Relaxed surfaces of Pd (Fm-3m)

Miller indices refer to the conventional cell with roughly a = 3.9 Å. A slab's termination, or an adsorbate's site, needn't be the most stable one. Unless it was free, the lattice is the bulk crystal's, which may come from another functional.

A (111) slab (Pd4, net moment 1.7 μB), relaxed in r2SCAN:
4
Lattice="2.7665 0 0 -1.3833 2.3959 0 0 0 21.0566" pbc="T T F"
Pd 0 0 7.156
Pd 0 1.597 9.413
Pd 1.383 0.799 11.644
Pd 0 0 13.901

A (111) slab with H added as an adsorbate (HPd28, net moment 11.4 μB), relaxed in r2SCAN with the first 14 atoms held:
29
Lattice="-1.3833 7.1876 0 -6.9163 2.3959 0 0 0 21.0566" pbc="T T F"
Pd 0 0 5.906
Pd -4.15 2.396 5.906
Pd -1.383 2.396 5.906
Pd -5.533 4.792 5.906
Pd -2.767 4.792 5.906
Pd -6.916 7.188 5.906
Pd -4.15 7.188 5.906
Pd -2.767 1.597 8.163
Pd -6.916 3.993 8.163
Pd -4.15 3.993 8.163
Pd -1.383 3.993 8.163
Pd -5.533 6.389 8.163
Pd -2.767 6.389 8.163
Pd -6.916 8.785 8.163
Pd -1.383 0.799 10.402
Pd -5.535 3.191 10.396
Pd -2.768 3.198 10.396
Pd -6.916 5.59 10.387
Pd -4.15 5.59 10.402
Pd -1.383 5.59 10.402
Pd -5.529 7.986 10.396
Pd -4.15 2.396 12.648
Pd -6.89 2.403 12.683
Pd -1.379 2.41 12.651
Pd -5.547 4.788 12.651
Pd -2.773 4.765 12.683
Pd -6.906 7.177 12.651
Pd -4.169 7.207 12.683
H -2.767 6.389 13.445

A (111) slab with H added as an adsorbate (HPd28, net moment 11.4 μB), relaxed in r2SCAN with the first 14 atoms held:
29
Lattice="-1.3833 7.1876 0 -6.9163 2.3959 0 0 0 21.0566" pbc="T T F"
Pd 0 0 5.906
Pd -4.15 2.396 5.906
Pd -1.383 2.396 5.906
Pd -5.533 4.792 5.906
Pd -2.767 4.792 5.906
Pd -6.916 7.188 5.906
Pd -4.15 7.188 5.906
Pd -2.767 1.597 8.163
Pd -6.916 3.993 8.163
Pd -4.15 3.993 8.163
Pd -1.383 3.993 8.163
Pd -5.533 6.389 8.163
Pd -2.767 6.389 8.163
Pd -6.916 8.785 8.163
Pd -1.383 0.799 10.412
Pd -5.534 3.194 10.393
Pd -2.766 3.194 10.393
Pd -6.919 5.592 10.395
Pd -4.15 5.591 10.393
Pd -1.381 5.592 10.395
Pd -5.533 7.983 10.395
Pd -4.157 2.403 12.642
Pd -5.523 4.794 12.642
Pd -2.769 4.782 12.642
Pd -1.376 2.42 12.696
Pd -6.916 7.188 12.653
Pd -4.174 7.182 12.696
Pd -8.282 9.565 12.696
H -1.383 0.799 13.457

A (111) slab with CO added as an adsorbate (COPd28, net moment 10.8 μB), relaxed in r2SCAN with the first 14 atoms held:
30
Lattice="-1.3833 7.1876 0 -6.9163 2.3959 0 0 0 21.0566" pbc="T T F"
Pd 0 0 5.906
Pd -4.15 2.396 5.906
Pd -1.383 2.396 5.906
Pd -5.533 4.792 5.906
Pd -2.767 4.792 5.906
Pd -6.916 7.188 5.906
Pd -4.15 7.188 5.906
Pd -2.767 1.597 8.163
Pd -6.916 3.993 8.163
Pd -4.15 3.993 8.163
Pd -1.383 3.993 8.163
Pd -5.533 6.389 8.163
Pd -2.767 6.389 8.163
Pd -6.916 8.785 8.163
Pd -1.385 0.798 10.404
Pd -5.531 3.194 10.404
Pd -2.751 3.192 10.402
Pd -6.916 5.593 10.404
Pd -4.159 5.579 10.402
Pd -1.388 5.605 10.402
Pd -5.533 7.987 10.379
Pd -4.119 2.378 12.642
Pd -2.766 4.792 12.643
Pd -6.915 7.223 12.642
Pd -4.181 7.171 12.642
Pd -1.389 2.414 12.732
Pd -5.513 4.789 12.732
Pd -1.395 7.173 12.732
C -6.916 3.993 13.999
O -6.916 3.992 15.174

A (111) slab with CO added as an adsorbate (COPd28, net moment 10.9 μB), relaxed in r2SCAN with the first 14 atoms held:
30
Lattice="-1.3833 7.1876 0 -6.9163 2.3959 0 0 0 21.0566" pbc="T T F"
Pd 0 0 5.906
Pd -4.15 2.396 5.906
Pd -1.383 2.396 5.906
Pd -5.533 4.792 5.906
Pd -2.767 4.792 5.906
Pd -6.916 7.188 5.906
Pd -4.15 7.188 5.906
Pd -2.767 1.597 8.163
Pd -6.916 3.993 8.163
Pd -4.15 3.993 8.163
Pd -1.383 3.993 8.163
Pd -5.533 6.389 8.163
Pd -2.767 6.389 8.163
Pd -6.916 8.785 8.163
Pd -1.383 0.799 10.411
Pd -5.536 3.193 10.396
Pd -2.763 3.194 10.396
Pd -6.925 5.591 10.4
Pd -4.15 5.594 10.396
Pd -1.378 5.599 10.4
Pd -5.528 7.979 10.4
Pd -4.175 2.41 12.636
Pd -5.508 4.808 12.636
Pd -2.765 4.764 12.636
Pd -1.373 2.406 12.741
Pd -6.916 7.189 12.652
Pd -4.162 7.193 12.741
Pd -8.296 9.572 12.741
C -1.382 0.8 14.02
O -1.382 0.8 15.195
